Relaxed structures: amorphous Ta87Sc13 oxide

A learned potential made each cell by melting and quenching, and DFT then relaxed it at 0 K.

A cell of the glass, with its volume free (O71Sc4Ta26), relaxed in r2SCAN+rVV10:
101
Lattice="11.4204 0 0 0 11.4204 0 0 0 11.4204" pbc="T T T"
O 6.482 7.338 0.002
Ta 4.417 9.93 0.149
O 4.813 5.558 0.204
O 2.142 5.147 0.426
O 10.48 1.196 0.544
O 9.092 10.125 0.742
Ta 0.676 3.928 0.852
Ta 11.117 10.74 0.932
Sc 3.794 3.909 1.042
O 8.066 2.372 1.171
O 8.485 5.498 1.272
Ta 6.582 5.672 1.254
O 3.714 8.531 1.3
O 1.311 0.258 1.412
O 6.035 3.877 1.522
O 4.231 1.909 1.577
Ta 6.233 1.843 1.732
O 1.967 2.915 1.762
O 7.086 8.98 1.808
O 4.017 10.925 1.805
O 0.13 9.208 1.968
O 7.004 0.176 2.052
O 10.868 4.117 2.286
Ta 2.689 1.017 2.503
Ta 8.218 10.145 2.817
O 3.953 4.576 2.942
O 6.361 6.411 2.879
O 9.868 11.378 2.865
Ta 3.283 9.3 3.047
O 9.388 8.683 3.284
O 6.007 2.225 3.573
O 1.844 8.258 3.664
Ta 11.291 8.287 3.658
O 2.537 10.925 3.712
O 0.909 1.532 3.808
O 11.193 6.444 3.822
O 3.336 2.065 4.053
O 4.692 9.012 4.142
Ta 10.579 1.133 4.17
Ta 4.788 3.598 4.243
Ta 10.497 4.638 4.166
O 8.811 5.36 4.194
O 9.749 2.751 4.293
O 7.566 10.44 4.525
O 0.952 4.017 4.655
Sc 7.14 6.169 4.766
O 6.047 4.633 5.105
O 11.109 9.216 5.28
Ta 2.042 2.776 5.468
Sc 5.904 9.887 5.463
O 10.446 0.36 5.84
O 3.659 3.707 5.799
O 6.637 7.937 5.756
O 4.682 11.377 5.953
O 1.916 0.887 6.107
O 10.484 4.592 6.236
Ta 10.183 10.073 6.774
O 7.717 6.007 6.964
O 9.086 8.466 7.004
Ta 3.275 0.125 7.104
O 1.624 3.238 7.312
Ta 7.368 7.952 7.495
O 6.348 9.647 7.525
O 8.635 11.03 7.621
O 2.89 9.888 7.784
Ta 10.498 4.221 8.022
O 11.406 9.889 8.03
O 8.616 3.476 8.08
O 3.606 1.729 8.157
Ta 7.467 4.871 8.507
O 11.08 2.554 8.591
O 5.857 3.795 8.642
O 5.836 0.68 8.657
O 6.225 6.744 8.717
O 0.571 5.286 8.781
O 1.516 0.565 8.923
Ta 7.285 10.899 8.894
Ta 1.677 2.351 9.034
O 9.382 5.68 9.004
Ta 5.027 2.297 9.446
O 7.848 9.029 9.393
Sc 1.587 9.907 9.357
O 3.321 5.971 9.48
O 8.275 0.735 10.011
O 1.397 7.917 10.023
Ta 4.936 6.757 10.128
O 3.387 2.954 10.23
Ta 1.519 6.138 10.152
O 4.324 8.454 10.19
O 7.456 5.073 10.438
O 3.168 10.747 10.589
O 0.873 2.912 10.723
O 0.101 10.238 10.706
O 9.815 3.731 10.845
O 6.269 10.241 10.88
Ta 9.362 5.711 11.021
O 5.862 1.962 11.066
Ta 9.097 2.017 11.14
O 9.155 7.588 11.138
O 11.285 5.729 11.363
Ta 7.782 8.899 11.417
